Relaxed structures from a DFT study of imidazole adsorbed on Si0.5Ge0.5(100)-(2×1), with one H on each dimer atom

They can include metastable forms and reference structures, such as a clean host or a free molecule. Learned potentials proposed many of the starting structures, and made any amorphous part.

A slab (C3Ge28H28N2Si28), relaxed in r2SCAN+rVV10 with the first 32 atoms held:
89
Lattice="11.0667 0 0 0 11.0667 0 0 0 32" pbc="T T F"
H 3.598 0.842 5.015
H 9.121 0.841 5.006
H 4.704 1.916 5.021
H 10.257 1.954 5.036
H 0.807 3.582 5.037
H 6.372 3.599 5.017
H 1.93 4.685 5.029
H 7.483 4.721 5.046
H 9.133 6.326 5.044
H 3.584 6.371 5
H 4.724 7.489 5.036
H 10.237 7.505 5.044
H 0.831 9.102 5.049
H 6.342 9.119 5.042
H 1.928 10.234 5.017
H 7.467 10.225 5.018
Ge 2.767 0 5.959
Ge 8.3 0 5.959
Si 0 2.767 5.959
Ge 5.533 2.767 5.959
Ge 2.767 5.533 5.959
Si 8.3 5.533 5.959
Si 0 8.3 5.959
Si 5.533 8.3 5.959
Si 1.383 1.383 7.343
Ge 6.917 1.383 7.343
Si 4.15 4.15 7.343
Ge 9.683 4.15 7.343
Si 1.383 6.917 7.343
Si 6.917 6.917 7.343
Ge 4.15 9.683 7.343
Ge 9.683 9.683 7.343
Si 2.725 2.807 8.675
Si 0.053 5.512 8.701
Ge 5.534 5.533 8.722
Ge 2.754 8.275 8.741
Si 8.258 8.303 8.688
Si 5.549 11.049 8.714
Ge 11.063 0.045 8.761
Ge 8.33 2.741 8.787
Ge 4.121 1.388 9.987
Ge 9.668 6.898 9.982
Si 1.369 4.129 10.136
Si 6.931 4.161 10.064
Si 1.397 9.699 10.053
Si 9.713 1.399 10.229
Ge 4.163 6.917 10.223
Ge 6.905 9.668 10.168
Si 2.77 11.055 11.348
Ge 5.528 2.782 11.377
Si 8.285 5.542 11.351
Ge 11.051 8.326 11.361
Si 0.036 2.766 11.575
Ge 2.736 5.486 11.623
Si 5.54 8.304 11.638
Ge 8.334 11.063 11.636
Si 1.463 1.291 12.807
Si 6.992 6.832 12.832
Si 4.09 9.782 12.833
Ge 6.825 1.441 12.939
Ge 9.63 4.234 12.851
Ge 1.284 6.982 12.925
Si 9.774 9.608 12.908
Ge 4.223 4.075 12.978
Si 4.99 0.461 14.118
Si 6.073 5.086 14.122
Si 10.517 6.052 14.131
Ge 8.792 7.783 14.116
Ge 2.252 8.896 14.096
Si 0.498 10.608 14.056
Ge 3.244 2.169 14.16
Ge 7.776 3.327 14.165
H 5.341 0.032 15.503
H 5.798 5.541 15.511
H 10.861 5.658 15.531
H 8.365 8.15 15.546
H 0.169 11.01 15.456
H 2.79 2.467 15.59
H 8.192 2.986 15.605
H 2.632 8.604 15.565
H 2.482 4.981 16.008
C 3.309 5.122 16.688
H 3.307 7.233 16.805
N 3.701 6.354 17.104
N 4.043 4.175 17.227
C 4.951 4.828 18.022
C 4.759 6.183 17.959
H 5.258 7.014 18.426
H 5.69 4.289 18.593

A slab (C3Ge28H28N2Si28), relaxed in r2SCAN+rVV10 with the first 32 atoms held:
89
Lattice="11.0667 0 0 0 11.0667 0 0 0 32" pbc="T T F"
H 3.598 0.842 5.015
H 9.121 0.841 5.006
H 4.704 1.916 5.021
H 10.257 1.954 5.036
H 0.807 3.582 5.037
H 6.372 3.599 5.017
H 1.93 4.685 5.029
H 7.483 4.721 5.046
H 9.133 6.326 5.044
H 3.584 6.371 5
H 4.724 7.489 5.036
H 10.237 7.505 5.044
H 0.831 9.102 5.049
H 6.342 9.119 5.042
H 1.928 10.234 5.017
H 7.467 10.225 5.018
Ge 2.767 0 5.959
Ge 8.3 0 5.959
Si 0 2.767 5.959
Ge 5.533 2.767 5.959
Ge 2.767 5.533 5.959
Si 8.3 5.533 5.959
Si 0 8.3 5.959
Si 5.533 8.3 5.959
Si 1.383 1.383 7.343
Ge 6.917 1.383 7.343
Si 4.15 4.15 7.343
Ge 9.683 4.15 7.343
Si 1.383 6.917 7.343
Si 6.917 6.917 7.343
Ge 4.15 9.683 7.343
Ge 9.683 9.683 7.343
Si 2.725 2.807 8.675
Si 0.052 5.512 8.702
Ge 5.533 5.533 8.722
Ge 2.755 8.276 8.742
Si 8.258 8.303 8.688
Si 5.55 11.048 8.715
Ge 11.065 0.045 8.76
Ge 8.331 2.74 8.787
Ge 4.119 1.385 9.987
Ge 9.667 6.9 9.983
Si 1.371 4.129 10.136
Si 6.932 4.163 10.062
Si 1.396 9.699 10.054
Si 9.714 1.397 10.228
Ge 4.164 6.919 10.223
Ge 6.904 9.665 10.17
Ge 5.532 2.778 11.372
Si 8.283 5.544 11.353
Ge 11.052 8.325 11.362
Si 2.772 11.05 11.352
Si 0.037 2.765 11.574
Ge 2.729 5.496 11.621
Si 5.537 8.305 11.644
Ge 8.34 11.057 11.635
Si 1.452 1.279 12.807
Ge 9.636 4.237 12.847
Si 6.994 6.837 12.838
Si 4.075 9.768 12.843
Ge 6.83 1.437 12.932
Ge 1.29 6.998 12.93
Si 9.781 9.608 12.912
Ge 4.231 4.09 12.963
Si 4.999 0.448 14.108
Ge 3.258 2.166 14.121
Si 6.082 5.083 14.121
Si 10.524 6.053 14.127
Ge 8.797 7.783 14.12
Ge 2.266 8.879 14.146
Si 0.511 10.59 14.069
Ge 7.782 3.323 14.154
H 5.338 0.05 15.506
H 5.795 5.507 15.518
H 10.862 5.651 15.526
H 0.159 11.02 15.455
H 2.788 2.462 15.563
H 8.193 2.98 15.597
H 8.371 8.148 15.55
H 2.67 8.531 15.582
H 2.462 5.697 15.958
C 3.282 5.745 16.66
H 3.557 3.683 17.028
N 3.873 6.838 17.087
N 3.822 4.635 17.227
C 4.841 6.412 17.961
C 4.83 5.046 18.061
H 5.49 7.109 18.467
H 5.424 4.35 18.627

A slab (C3Ge28H28N2Si28), relaxed in r2SCAN+rVV10 with the first 32 atoms held:
89
Lattice="11.0667 0 0 0 11.0667 0 0 0 32" pbc="T T F"
H 3.598 0.842 5.015
H 9.121 0.841 5.006
H 4.704 1.916 5.021
H 10.257 1.954 5.036
H 0.807 3.582 5.037
H 6.372 3.599 5.017
H 1.93 4.685 5.029
H 7.483 4.721 5.046
H 9.133 6.326 5.044
H 3.584 6.371 5
H 4.724 7.489 5.036
H 10.237 7.505 5.044
H 0.831 9.102 5.049
H 6.342 9.119 5.042
H 1.928 10.234 5.017
H 7.467 10.225 5.018
Ge 2.767 0 5.959
Ge 8.3 0 5.959
Si 0 2.767 5.959
Ge 5.533 2.767 5.959
Ge 2.767 5.533 5.959
Si 8.3 5.533 5.959
Si 0 8.3 5.959
Si 5.533 8.3 5.959
Si 1.383 1.383 7.343
Ge 6.917 1.383 7.343
Si 4.15 4.15 7.343
Ge 9.683 4.15 7.343
Si 1.383 6.917 7.343
Si 6.917 6.917 7.343
Ge 4.15 9.683 7.343
Ge 9.683 9.683 7.343
Si 2.725 2.806 8.676
Si 0.053 5.512 8.702
Ge 5.533 5.533 8.721
Ge 2.754 8.275 8.74
Si 8.258 8.304 8.689
Si 5.549 11.05 8.715
Ge 11.063 0.045 8.76
Ge 8.33 2.741 8.787
Ge 4.121 1.388 9.99
Ge 9.668 6.899 9.983
Si 1.369 4.128 10.137
Si 6.93 4.161 10.061
Si 1.397 9.7 10.052
Si 9.714 1.4 10.228
Ge 4.161 6.917 10.222
Ge 6.905 9.67 10.169
Si 8.282 5.543 11.349
Ge 5.529 2.783 11.378
Ge 11.052 8.327 11.361
Si 2.77 11.053 11.351
Ge 8.337 -0.001 11.636
Si 0.038 2.763 11.578
Ge 2.735 5.485 11.623
Si 5.536 8.306 11.636
Si 1.465 1.286 12.813
Ge 9.625 4.23 12.848
Si 6.986 6.834 12.827
Si 4.085 9.777 12.836
Ge 6.826 1.443 12.94
Ge 1.291 6.989 12.926
Si 9.78 9.615 12.908
Ge 4.225 4.078 12.978
Si 4.992 0.458 14.114
Si 6.071 5.095 14.127
Si 10.504 6.065 14.106
Ge 8.782 7.795 14.105
Ge 2.265 8.883 14.121
Si 0.509 10.598 14.066
Ge 3.25 2.17 14.157
Ge 7.77 3.332 14.169
H 5.343 0.036 15.502
H 5.767 5.545 15.511
H 10.806 5.686 15.523
H 8.367 8.149 15.541
H 0.169 11.011 15.461
H 2.787 2.439 15.592
H 8.195 2.99 15.607
H 2.66 8.54 15.569
H 3.216 5.799 15.936
C 3.123 5.005 16.662
H 1.017 4.925 16.826
N 1.917 4.581 17.122
N 4.111 4.338 17.215
C 2.151 3.574 18.024
C 3.514 3.443 18.067
H 1.351 3.064 18.532
H 4.097 2.758 18.661

A slab (C3Ge28H28N2Si28), relaxed in r2SCAN+rVV10 with the first 32 atoms held:
89
Lattice="11.0667 0 0 0 11.0667 0 0 0 32" pbc="T T F"
H 3.598 0.842 5.015
H 9.121 0.841 5.006
H 4.704 1.916 5.021
H 10.257 1.954 5.036
H 0.807 3.582 5.037
H 6.372 3.599 5.017
H 1.93 4.685 5.029
H 7.483 4.721 5.046
H 9.133 6.326 5.044
H 3.584 6.371 5
H 4.724 7.489 5.036
H 10.237 7.505 5.044
H 0.831 9.102 5.049
H 6.342 9.119 5.042
H 1.928 10.234 5.017
H 7.467 10.225 5.018
Ge 2.767 0 5.959
Ge 8.3 0 5.959
Si 0 2.767 5.959
Ge 5.533 2.767 5.959
Ge 2.767 5.533 5.959
Si 8.3 5.533 5.959
Si 0 8.3 5.959
Si 5.533 8.3 5.959
Si 1.383 1.383 7.343
Ge 6.917 1.383 7.343
Si 4.15 4.15 7.343
Ge 9.683 4.15 7.343
Si 1.383 6.917 7.343
Si 6.917 6.917 7.343
Ge 4.15 9.683 7.343
Ge 9.683 9.683 7.343
Si 2.726 2.806 8.676
Si 0.053 5.512 8.702
Ge 5.532 5.534 8.721
Ge 2.753 8.276 8.74
Si 8.258 8.304 8.689
Si 5.549 11.05 8.715
Ge 11.063 0.045 8.761
Ge 8.33 2.741 8.786
Ge 4.121 1.388 9.99
Ge 9.669 6.9 9.982
Si 1.37 4.128 10.137
Si 6.93 4.162 10.06
Si 1.398 9.7 10.053
Si 9.714 1.401 10.227
Ge 4.16 6.918 10.222
Ge 6.905 9.67 10.168
Si 8.283 5.543 11.346
Ge 5.53 2.784 11.377
Ge 11.052 8.327 11.362
Si 2.77 11.054 11.351
Ge 8.336 0 11.636
Si 0.039 2.763 11.577
Ge 2.735 5.486 11.624
Si 5.535 8.308 11.635
Si 1.466 1.288 12.813
Ge 9.625 4.23 12.845
Si 6.987 6.835 12.823
Si 4.085 9.779 12.837
Ge 6.826 1.443 12.939
Ge 1.29 6.989 12.928
Si 9.781 9.617 12.907
Ge 4.227 4.08 12.978
Si 4.99 0.461 14.116
Si 6.078 5.094 14.123
Si 10.5 6.066 14.104
Ge 8.781 7.797 14.103
Ge 2.264 8.885 14.122
Si 0.509 10.6 14.067
Ge 3.249 2.175 14.158
Ge 7.774 3.329 14.167
H 5.342 0.039 15.504
H 5.787 5.546 15.509
H 10.79 5.683 15.522
H 8.364 8.149 15.539
H 0.167 11.012 15.461
H 2.785 2.454 15.59
H 8.199 2.99 15.605
H 2.659 8.543 15.57
H 3.367 5.87 15.929
C 3.217 5.074 16.643
H 1.108 5.114 16.774
N 1.982 4.717 17.081
N 4.156 4.347 17.206
C 3.496 3.482 18.04
C 2.143 3.691 17.977
H 1.307 3.223 18.467
H 4.028 2.758 18.635

A slab (C3Ge28H28N2Si28), relaxed in r2SCAN+rVV10 with the first 32 atoms held:
89
Lattice="11.0667 0 0 0 11.0667 0 0 0 32" pbc="T T F"
H 3.598 0.842 5.015
H 9.121 0.841 5.006
H 4.704 1.916 5.021
H 10.257 1.954 5.036
H 0.807 3.582 5.037
H 6.372 3.599 5.017
H 1.93 4.685 5.029
H 7.483 4.721 5.046
H 9.133 6.326 5.044
H 3.584 6.371 5
H 4.724 7.489 5.036
H 10.237 7.505 5.044
H 0.831 9.102 5.049
H 6.342 9.119 5.042
H 1.928 10.234 5.017
H 7.467 10.225 5.018
Ge 2.767 0 5.959
Ge 8.3 0 5.959
Si 0 2.767 5.959
Ge 5.533 2.767 5.959
Ge 2.767 5.533 5.959
Si 8.3 5.533 5.959
Si 0 8.3 5.959
Si 5.533 8.3 5.959
Si 1.383 1.383 7.343
Ge 6.917 1.383 7.343
Si 4.15 4.15 7.343
Ge 9.683 4.15 7.343
Si 1.383 6.917 7.343
Si 6.917 6.917 7.343
Ge 4.15 9.683 7.343
Ge 9.683 9.683 7.343
Si 2.746 2.799 8.676
Si 0.032 5.519 8.704
Ge 5.532 5.535 8.72
Ge 2.751 8.283 8.737
Si 8.266 8.28 8.69
Si 5.543 11.061 8.714
Ge 11.057 0.053 8.759
Ge 8.334 2.74 8.792
Ge 4.155 1.414 10.033
Ge 9.637 6.868 10.039
Si 1.393 9.708 10.046
Si 1.356 4.115 10.089
Si 6.933 4.172 10.062
Ge 6.919 9.674 10.123
Si 9.713 1.397 10.24
Ge 4.16 6.926 10.213
Si 2.767 0.001 11.349
Ge 5.62 2.788 11.442
Si 8.261 5.476 11.442
Ge 11.05 8.328 11.354
Si 0.035 2.799 11.562
Ge 2.68 5.496 11.558
Si 5.542 8.348 11.595
Ge 8.301 11.058 11.618
Si 1.431 1.292 12.797
Si 6.983 6.9 12.83
Si 4.083 9.789 12.825
Ge 4.154 4.07 12.896
Ge 9.595 4.13 12.927
Ge 1.275 6.986 12.917
Si 9.772 9.627 12.882
Ge 6.956 1.487 13.019
Si 5.038 0.471 14.068
Ge 3.24 2.151 14.122
Si 5.345 5.763 14.076
Si 10.52 6.012 14.107
Ge 8.831 7.792 14.109
Ge 2.257 8.887 14.098
Si 0.497 10.598 14.058
H 9.48 1.635 14.577
Ge 8.377 2.771 14.614
H 4.386 6.791 14.573
H 5.302 0.067 15.49
H 10.863 5.694 15.529
H 8.429 8.205 15.541
H 2.655 8.55 15.55
H 0.184 10.981 15.466
H 2.839 2.51 15.571
H 5.451 3.07 15.669
N 5.948 5.158 15.709
C 5.904 3.908 16.17
H 6.76 6.984 16.506
C 6.578 5.936 16.666
N 6.398 3.89 17.413
C 6.872 5.144 17.727
H 6.568 3.046 17.933
H 7.356 5.36 18.661
